Relaxed structures: Fm-3m Al(100) on Pm-3m KHgF3(100)

5 cells of Al(100) on 2 of KHgF3(100), with [031] along [011]; the film is strained by +1.4% and +1.4% in the plane and −1.4% along its normal. The learned potential PET-MAD placed the film on the substrate, for up to three pairs of terminations. DFT then relaxed up to 6 Å on each side of the interface, with the rest of the substrate held and the rest of the film rigid, and the same atoms of each slab alone.

The interface (Al30F30Hg10K10), relaxed in r2SCAN+rVV10:
80
Lattice="4.5102 4.5102 0 -4.5102 4.5102 0 0 0 46.08" pbc="T T F"
F -2.383 2.967 6.9
F 2.127 2.967 6.9
K -0.119 4.198 7.26
K -0.118 8.708 7.26
F -0.188 1.912 8.655
F -0.188 6.422 8.655
Hg 2.063 2.162 8.974
Hg 2.063 6.672 8.974
F -2.755 4.448 9.501
F 1.755 4.448 9.501
F -1.782 2.24 11.146
F -1.782 6.75 11.146
K -0.283 4.516 11.305
K 4.227 4.516 11.305
Hg -2.255 2.255 13.373
F 0 2.255 13.373
Hg 2.255 2.255 13.373
F -2.255 4.51 13.373
F 2.255 4.51 13.373
F 0 6.765 13.373
K 0 0 15.628
F -2.255 2.255 15.628
F 2.255 2.255 15.628
K 0 4.51 15.628
Hg -2.255 2.255 17.883
F 0 2.255 17.883
Hg 2.255 2.255 17.883
F -2.255 4.51 17.883
F 2.255 4.51 17.883
F 0 6.765 17.883
K 0 0 20.138
F -2.255 2.255 20.138
F 2.255 2.255 20.138
K 0 4.51 20.138
Hg -2.255 2.255 22.393
F 0 2.255 22.393
Hg 2.255 2.255 22.393
F -2.255 4.51 22.393
F 2.255 4.51 22.393
F 0 6.765 22.393
K -0.113 0.197 24.078
K -0.064 4.481 24.258
F -1.6 2.39 24.629
F -2.355 6.135 24.684
F 2.485 4.313 26.061
Hg -2.749 3.008 26.577
Hg -2.622 6.036 26.921
F -0.349 4.556 27.398
F -0.885 1.334 27.841
Al 2.52 4.396 27.756
F -0.625 7.892 28.225
Al 0.281 4.657 29.042
Al 0.991 7.5 29.181
Al -0.671 2.032 29.509
Al -2.548 5.632 29.464
Al 1.216 3.001 31.209
Al -1.553 3.833 31.212
Al 2.041 5.616 31.194
Al -0.638 6.487 31.16
Al -4.335 4.656 31.262
Al -0.639 2.036 33.141
Al -2.47 5.625 33.138
Al 2.952 3.822 33.193
Al 0.224 4.747 33.173
Al 1.181 7.394 33.167
Al 1.15 2.916 35.124
Al -1.557 3.817 35.124
Al -4.263 4.72 35.124
Al 2.052 5.622 35.124
Al -0.655 6.524 35.124
Al -0.655 2.014 37.115
Al 2.953 3.818 37.115
Al 0.247 4.72 37.115
Al -2.459 5.622 37.115
Al 1.149 7.426 37.115
Al 1.149 2.914 39.123
Al -1.557 3.816 39.123
Al -4.263 4.718 39.123
Al 2.051 5.62 39.123
Al -0.655 6.522 39.123

The strained slab of Fm-3m Al(100) alone (Al30), relaxed in r2SCAN+rVV10:
30
Lattice="4.5102 4.5102 0 -4.5102 4.5102 0 0 0 23.04" pbc="T T F"
Al -0.654 2.023 6.601
Al 2.954 3.827 6.601
Al 0.248 4.729 6.601
Al -2.458 5.631 6.601
Al 1.15 7.435 6.601
Al 1.15 2.925 8.594
Al -1.556 3.827 8.594
Al -4.262 4.729 8.594
Al 2.052 5.631 8.594
Al -0.654 6.533 8.594
Al -0.654 2.023 10.558
Al 2.954 3.827 10.558
Al 0.248 4.729 10.558
Al -2.458 5.631 10.559
Al 1.15 7.435 10.559
Al 1.15 2.925 12.517
Al -1.556 3.827 12.517
Al -4.262 4.729 12.517
Al 2.052 5.631 12.517
Al -0.654 6.533 12.517
Al -0.654 2.023 14.508
Al 2.954 3.827 14.508
Al 0.248 4.729 14.508
Al -2.458 5.631 14.508
Al 1.15 7.436 14.508
Al 1.149 2.923 16.516
Al -1.557 3.825 16.516
Al -4.263 4.727 16.516
Al 2.051 5.629 16.516
Al -0.655 6.532 16.516
